Relaxed structures from a DFT study of OH adsorbed on hydroxylated monoclinic ZrO2(-111), with 4.5 bridging OH per nm²

They can include metastable forms and reference structures, such as a clean host or a free molecule. Learned potentials proposed many of the starting structures, and made any amorphous part.

A slab (H13O79Zr36, net moment 1 μB), relaxed in r2SCAN+rVV10 with the first 45 atoms held:
128
Lattice="11.9703 0 0 -4.9808 11.1149 0 0 0 27" pbc="T T F"
H 0.136 2.003 5.001
H 6.455 5.707 5.001
H 0.808 9.414 5
H 7.439 2.711 5.131
H 1.79 6.416 5.131
H -3.862 10.115 5.135
O -0.314 2.757 5.399
O 6.005 6.461 5.4
O 0.357 10.167 5.4
O 7.946 3.331 5.665
O 2.297 7.037 5.664
O -3.355 10.739 5.665
O 10.665 0.424 6.316
O 5.014 4.129 6.315
O -0.636 7.834 6.316
O 4.149 0.677 6.63
O 8.146 0.699 6.563
Zr 9.684 2.355 6.648
O -1.501 4.382 6.631
O 2.496 4.404 6.561
Zr 4.033 6.059 6.648
O -3.155 8.109 6.562
O 4.819 8.087 6.63
Zr -1.617 9.764 6.647
Zr 3.741 2.632 7.046
Zr -1.91 6.337 7.046
Zr 4.411 10.042 7.046
Zr 6.226 0.108 7.101
Zr 0.575 3.813 7.1
Zr 6.894 7.518 7.101
O 1.75 2.014 7.175
O 8.07 5.719 7.178
O 2.42 9.424 7.178
Zr 0.501 0.4 7.405
Zr 6.821 4.106 7.405
Zr 1.17 7.811 7.405
O 5.89 2.14 7.743
O 0.24 5.845 7.743
O 6.559 9.55 7.743
O -0.659 2.231 8.026
O 5.661 5.936 8.027
O 0.011 9.641 8.027
O 8.57 3.07 8.241
O 2.919 6.775 8.241
O -2.731 10.48 8.24
O 3.787 2.99 8.992
O -1.847 6.715 8.986
O 4.463 10.417 8.986
O 6.675 0.197 9.321
O 1.037 3.889 9.322
O 7.349 7.598 9.309
O 0.25 0.319 9.541
O 6.558 4.015 9.542
O 0.908 7.723 9.547
Zr 5.56 2.032 9.845
Zr -0.082 5.729 9.845
Zr 6.223 9.441 9.836
O -1.398 4.169 10.027
O 4.918 7.876 10.037
O 4.248 0.46 10.071
Zr -0.281 2.331 10.174
Zr 6.034 6.037 10.167
Zr 0.396 9.744 10.186
Zr 8.62 3.555 10.258
Zr 2.965 7.259 10.26
Zr -2.678 10.96 10.28
O 9.737 1.733 10.4
O 4.08 5.426 10.4
O -1.562 9.137 10.44
Zr 8.425 0.164 10.584
Zr 2.771 3.859 10.592
Zr -2.878 7.561 10.562
O 1.778 1.85 10.92
O 8.1 5.574 10.874
O 2.463 9.282 10.872
O 7.301 1.998 11.112
O 1.647 5.699 11.113
O -4.006 9.405 11.081
O 4.546 2.908 11.434
O -1.099 6.595 11.438
O 5.249 10.36 11.428
O -0.237 2.78 12.205
O 6.075 6.472 12.185
O 0.453 10.167 12.217
O 8.985 3.65 12.397
O 3.315 7.355 12.401
O -2.377 11.054 12.524
O 8.101 0.042 12.672
O 2.425 3.754 12.685
O -3.192 7.445 12.652
Zr 7.824 5.481 13.023
Zr 2.194 9.172 13.036
Zr 1.504 1.779 13.074
Zr 7.789 2.085 13.331
O 6.596 3.886 13.313
Zr 2.099 5.779 13.341
O 0.917 7.562 13.328
Zr -3.608 9.431 13.293
Zr 4.587 3.287 13.372
Zr -1.068 6.932 13.377
Zr 5.243 10.65 13.38
O 0.29 0.139 13.566
O 6.416 8.838 13.635
O 5.833 1.525 13.788
O 9.83 1.505 13.804
Zr -1.359 3.549 13.792
O 0.144 5.172 13.776
O 4.176 5.223 13.785
Zr 4.959 7.242 13.779
O -1.482 8.976 13.843
Zr -0.567 11.077 13.847
O 3.309 1.811 14.124
O -2.344 5.474 14.116
O 3.989 9.167 14.133
O 6.735 6.335 14.75
O 1.189 10.045 14.693
O 0.343 2.611 14.79
O 8.684 3.143 15.038
O 3.015 6.831 15.038
H 7.281 6.972 15.231
H 0.091 1.846 15.319
O -3.125 8.952 15.3
H 8.238 3.9 15.437
H 2.584 7.585 15.455
H 1.087 9.82 15.62
H -2.469 9.587 15.711
O -1.263 10.776 15.775
H 3.444 0.483 16.192

A slab (H13O79Zr36, net moment 1 μB), relaxed in r2SCAN+rVV10 with the first 45 atoms held:
128
Lattice="11.9703 0 0 -4.9808 11.1149 0 0 0 27" pbc="T T F"
H 0.136 2.003 5.001
H 6.455 5.707 5.001
H 0.808 9.414 5
H 7.439 2.711 5.131
H 1.79 6.416 5.131
H -3.862 10.115 5.135
O -0.314 2.757 5.399
O 6.005 6.461 5.4
O 0.357 10.167 5.4
O 7.946 3.331 5.665
O 2.297 7.037 5.664
O -3.355 10.739 5.665
O 10.665 0.424 6.316
O 5.014 4.129 6.315
O -0.636 7.834 6.316
O 4.149 0.677 6.63
O 8.146 0.699 6.563
Zr 9.684 2.355 6.648
O -1.501 4.382 6.631
O 2.496 4.404 6.561
Zr 4.033 6.059 6.648
O -3.155 8.109 6.562
O 4.819 8.087 6.63
Zr -1.617 9.764 6.647
Zr 3.741 2.632 7.046
Zr -1.91 6.337 7.046
Zr 4.411 10.042 7.046
Zr 6.226 0.108 7.101
Zr 0.575 3.813 7.1
Zr 6.894 7.518 7.101
O 1.75 2.014 7.175
O 8.07 5.719 7.178
O 2.42 9.424 7.178
Zr 0.501 0.4 7.405
Zr 6.821 4.106 7.405
Zr 1.17 7.811 7.405
O 5.89 2.14 7.743
O 0.24 5.845 7.743
O 6.559 9.55 7.743
O -0.659 2.231 8.026
O 5.661 5.936 8.027
O 0.011 9.641 8.027
O 8.57 3.07 8.241
O 2.919 6.775 8.241
O -2.731 10.48 8.24
O 3.79 3.024 8.991
O -1.857 6.71 8.996
O 4.485 10.435 8.982
O 6.671 0.2 9.307
O 1.045 3.904 9.323
O 7.363 7.599 9.323
O 0.241 0.307 9.544
O 6.569 4.03 9.548
O 0.91 7.721 9.546
Zr -0.08 5.736 9.845
Zr 5.525 2.05 9.865
Zr 6.236 9.432 9.859
O 4.234 0.46 10.016
O -1.398 4.173 10.005
O 4.913 7.886 9.99
Zr -0.267 2.335 10.13
Zr 6.049 6.044 10.19
Zr 2.974 7.273 10.249
Zr 0.382 9.752 10.159
Zr 8.626 3.582 10.264
Zr -2.684 10.948 10.262
O 9.755 1.738 10.441
O 4.096 5.449 10.421
O -1.566 9.123 10.419
Zr 8.431 0.156 10.538
Zr 2.813 3.858 10.627
Zr -2.883 7.544 10.61
O 1.775 1.865 10.881
O 8.11 5.575 10.924
O 2.437 9.312 10.856
O 7.31 1.988 11.063
O 1.666 5.701 11.124
O -4.004 9.385 11.13
O 4.52 2.88 11.47
O -1.102 6.583 11.458
O 5.211 10.307 11.456
O -0.212 2.851 12.158
O 6.138 6.636 12.168
O 0.434 10.233 12.188
O 8.987 3.656 12.418
O 3.32 7.456 12.37
O -2.341 11.049 12.398
O 8.12 0.071 12.65
O 2.415 3.724 12.748
O -3.211 7.43 12.744
O 6.47 3.897 12.906
Zr 1.54 1.753 13.016
Zr 2.177 9.218 13.012
Zr 7.851 5.49 13.133
Zr 7.681 2.059 13.184
O 0.216 0.212 13.272
Zr 2.125 5.831 13.293
O 0.937 7.61 13.293
Zr -3.572 9.487 13.345
Zr -1.047 6.97 13.397
Zr 5.224 10.743 13.398
Zr 4.499 3.291 13.558
O 4.14 5.315 13.578
O 5.813 1.468 13.74
Zr -1.258 3.567 13.679
Zr 4.964 7.324 13.726
O 0.216 5.194 13.843
O -1.471 8.929 13.785
O 6.458 8.95 13.82
Zr -0.697 10.941 13.779
O 9.681 1.654 13.999
O 3.275 1.702 14.141
O -2.269 5.421 14.12
O 3.962 9.251 14.126
O 0.385 2.562 14.744
O 7.669 3.641 14.693
O 6.553 6.239 14.735
O 1.046 10.001 14.761
O 3.062 6.849 15.018
O -2.705 10.515 15.034
H 6.821 3.628 15.243
H 6.184 5.467 15.201
H 0.901 3.199 15.25
H 1.553 10.613 15.304
H 1.825 0.147 15.444
O 5.258 3.66 15.511
H 2.624 7.586 15.458
H 4.767 4.102 16.207

A slab (H13O79Zr36, net moment 1 μB), relaxed in r2SCAN+rVV10 with the first 45 atoms held:
128
Lattice="11.9703 0 0 -4.9808 11.1149 0 0 0 27" pbc="T T F"
H 0.136 2.003 5.001
H 6.455 5.707 5.001
H 0.808 9.414 5
H 7.439 2.711 5.131
H 1.79 6.416 5.131
H -3.862 10.115 5.135
O -0.314 2.757 5.399
O 6.005 6.461 5.4
O 0.357 10.167 5.4
O 7.946 3.331 5.665
O 2.297 7.037 5.664
O -3.355 10.739 5.665
O 10.665 0.424 6.316
O 5.014 4.129 6.315
O -0.636 7.834 6.316
O 4.149 0.677 6.63
O 8.146 0.699 6.563
Zr 9.684 2.355 6.648
O -1.501 4.382 6.631
O 2.496 4.404 6.561
Zr 4.033 6.059 6.648
O -3.155 8.109 6.562
O 4.819 8.087 6.63
Zr -1.617 9.764 6.647
Zr 3.741 2.632 7.046
Zr -1.91 6.337 7.046
Zr 4.411 10.042 7.046
Zr 6.226 0.108 7.101
Zr 0.575 3.813 7.1
Zr 6.894 7.518 7.101
O 1.75 2.014 7.175
O 8.07 5.719 7.178
O 2.42 9.424 7.178
Zr 0.501 0.4 7.405
Zr 6.821 4.106 7.405
Zr 1.17 7.811 7.405
O 5.89 2.14 7.743
O 0.24 5.845 7.743
O 6.559 9.55 7.743
O -0.659 2.231 8.026
O 5.661 5.936 8.027
O 0.011 9.641 8.027
O 8.57 3.07 8.241
O 2.919 6.775 8.241
O -2.731 10.48 8.24
O 3.798 3.004 8.991
O -1.851 6.728 8.983
O 4.464 10.431 8.995
O 6.698 0.2 9.333
O 1.039 3.896 9.306
O 7.347 7.611 9.319
O 0.242 0.317 9.545
O 6.563 4.015 9.546
O 0.912 7.725 9.548
Zr 5.565 2.025 9.842
Zr -0.087 5.734 9.842
Zr 6.215 9.452 9.867
O 4.25 0.465 10.009
O -1.41 4.176 9.982
O 4.91 7.87 10.017
Zr -0.276 2.339 10.153
Zr 6.034 6.047 10.163
Zr 0.394 9.754 10.171
Zr 8.625 3.57 10.252
Zr 2.966 7.253 10.264
Zr -2.68 10.966 10.262
O 9.746 1.74 10.435
O 4.089 5.421 10.41
O -1.555 9.137 10.421
Zr 8.457 0.143 10.624
Zr 2.772 3.857 10.586
Zr -2.88 7.575 10.572
O 1.783 1.869 10.885
O 8.088 5.592 10.872
O 2.451 9.28 10.897
O 7.311 1.996 11.132
O 1.645 5.685 11.105
O -3.995 9.41 11.11
O 4.554 2.886 11.446
O -1.121 6.577 11.438
O 5.2 10.285 11.468
O -0.158 2.936 12.139
O 6.086 6.524 12.197
O 0.441 10.242 12.194
O 8.982 3.717 12.392
O 3.324 7.322 12.39
O -2.301 11.078 12.395
O 2.457 3.75 12.696
O -3.207 7.465 12.679
O 8.082 0.036 12.752
Zr 1.518 1.786 13.032
Zr 7.838 5.508 13.023
Zr 2.192 9.174 13.026
O 0.287 0.162 13.258
Zr 7.728 2.092 13.273
O 6.598 3.88 13.313
Zr 2.119 5.78 13.331
O 0.929 7.58 13.271
Zr -3.525 9.502 13.322
O 9.925 1.608 13.402
Zr 4.589 3.253 13.387
Zr -1.063 6.987 13.369
Zr 5.291 10.6 13.501
Zr -1.289 3.654 13.708
O 0.173 5.199 13.805
O 4.193 5.208 13.802
Zr 4.959 7.206 13.795
O -1.462 8.933 13.78
Zr -0.678 10.953 13.787
O 5.837 1.491 13.859
O 6.529 8.878 13.867
O 3.319 1.757 14.112
O -2.346 5.5 14.142
O 3.986 9.079 14.093
O 0.252 2.509 14.733
O 6.708 6.269 14.771
O 1.06 9.968 14.763
O 8.803 2.96 15.021
O 2.979 6.801 15.04
O -2.618 10.544 15.036
H -0.183 1.73 15.123
O 10.087 0.509 15.346
H 7.212 6.9 15.295
H 1.586 10.578 15.291
H 2.527 7.553 15.439
H 1.941 0.18 15.467
H 8.376 3.649 15.543
H 9.577 1.284 15.636

A slab (H13O79Zr36, net moment 1 μB), relaxed in r2SCAN+rVV10 with the first 45 atoms held:
128
Lattice="11.9703 0 0 -4.9808 11.1149 0 0 0 27" pbc="T T F"
H 0.136 2.003 5.001
H 6.455 5.707 5.001
H 0.808 9.414 5
H 7.439 2.711 5.131
H 1.79 6.416 5.131
H -3.862 10.115 5.135
O -0.314 2.757 5.399
O 6.005 6.461 5.4
O 0.357 10.167 5.4
O 7.946 3.331 5.665
O 2.297 7.037 5.664
O -3.355 10.739 5.665
O 10.665 0.424 6.316
O 5.014 4.129 6.315
O -0.636 7.834 6.316
O 4.149 0.677 6.63
O 8.146 0.699 6.563
Zr 9.684 2.355 6.648
O -1.501 4.382 6.631
O 2.496 4.404 6.561
Zr 4.033 6.059 6.648
O -3.155 8.109 6.562
O 4.819 8.087 6.63
Zr -1.617 9.764 6.647
Zr 3.741 2.632 7.046
Zr -1.91 6.337 7.046
Zr 4.411 10.042 7.046
Zr 6.226 0.108 7.101
Zr 0.575 3.813 7.1
Zr 6.894 7.518 7.101
O 1.75 2.014 7.175
O 8.07 5.719 7.178
O 2.42 9.424 7.178
Zr 0.501 0.4 7.405
Zr 6.821 4.106 7.405
Zr 1.17 7.811 7.405
O 5.89 2.14 7.743
O 0.24 5.845 7.743
O 6.559 9.55 7.743
O -0.659 2.231 8.026
O 5.661 5.936 8.027
O 0.011 9.641 8.027
O 8.57 3.07 8.241
O 2.919 6.775 8.241
O -2.731 10.48 8.24
O 3.797 3.002 8.992
O -1.858 6.719 8.986
O 4.472 10.417 8.993
O 6.688 0.201 9.323
O 1.034 3.894 9.311
O 7.348 7.611 9.321
O 0.241 0.317 9.544
O 6.562 4.017 9.546
O 0.903 7.719 9.542
Zr 5.572 2.029 9.849
Zr -0.094 5.734 9.84
Zr 6.22 9.446 9.86
O 4.247 0.468 10.016
O -1.406 4.169 10.016
O 4.914 7.869 10.025
Zr -0.282 2.337 10.157
Zr 6.033 6.043 10.163
Zr 0.387 9.751 10.165
Zr 8.616 3.556 10.276
Zr 2.963 7.253 10.257
Zr -2.681 10.967 10.261
O 9.746 1.732 10.415
O 4.087 5.421 10.406
O -1.562 9.137 10.418
Zr 8.434 0.164 10.592
Zr 2.774 3.857 10.585
Zr -2.885 7.576 10.581
O 1.774 1.871 10.891
O 8.088 5.586 10.882
O 2.441 9.272 10.869
O 7.308 2.005 11.136
O 1.642 5.686 11.103
O -4.002 9.416 11.114
O 4.56 2.897 11.448
O -1.121 6.587 11.437
O 5.215 10.285 11.477
O -0.209 2.854 12.186
O 6.086 6.499 12.202
O 0.428 10.237 12.186
O 8.981 3.705 12.416
O 3.33 7.319 12.378
O -2.316 11.078 12.404
O 8.092 0.028 12.643
O 2.441 3.748 12.691
O -3.215 7.479 12.682
Zr 1.522 1.772 13.033
Zr 7.838 5.49 13.027
Zr 2.187 9.182 13.001
O 0.258 0.172 13.312
Zr 2.13 5.783 13.311
O 0.937 7.587 13.253
Zr -3.543 9.512 13.334
Zr 7.79 2.043 13.395
Zr 4.62 3.243 13.387
O 6.632 3.853 13.406
Zr -1.058 7.012 13.364
O 9.998 1.614 13.495
Zr 5.237 10.617 13.451
O 5.839 1.468 13.836
Zr -1.287 3.681 13.756
O 0.182 5.227 13.848
O 4.195 5.2 13.794
Zr 4.96 7.207 13.79
O -1.462 8.945 13.801
Zr -0.667 10.954 13.792
O 6.501 8.899 13.879
O 3.327 1.767 14.124
O -2.334 5.536 14.131
O 3.979 9.079 14.068
O 1.095 9.992 14.742
O 0.379 2.601 14.76
O 6.716 6.291 14.774
O 8.759 0.6 14.974
O 2.986 6.802 15.033
O -2.642 10.553 15.042
O 8.925 3.154 15.063
H 1.678 10.63 15.177
H 0.903 3.161 15.342
H 7.215 6.955 15.261
H 1.888 0.187 15.447
H 2.537 7.565 15.413
H 8.537 3.941 15.462
H 9.094 1.244 15.619
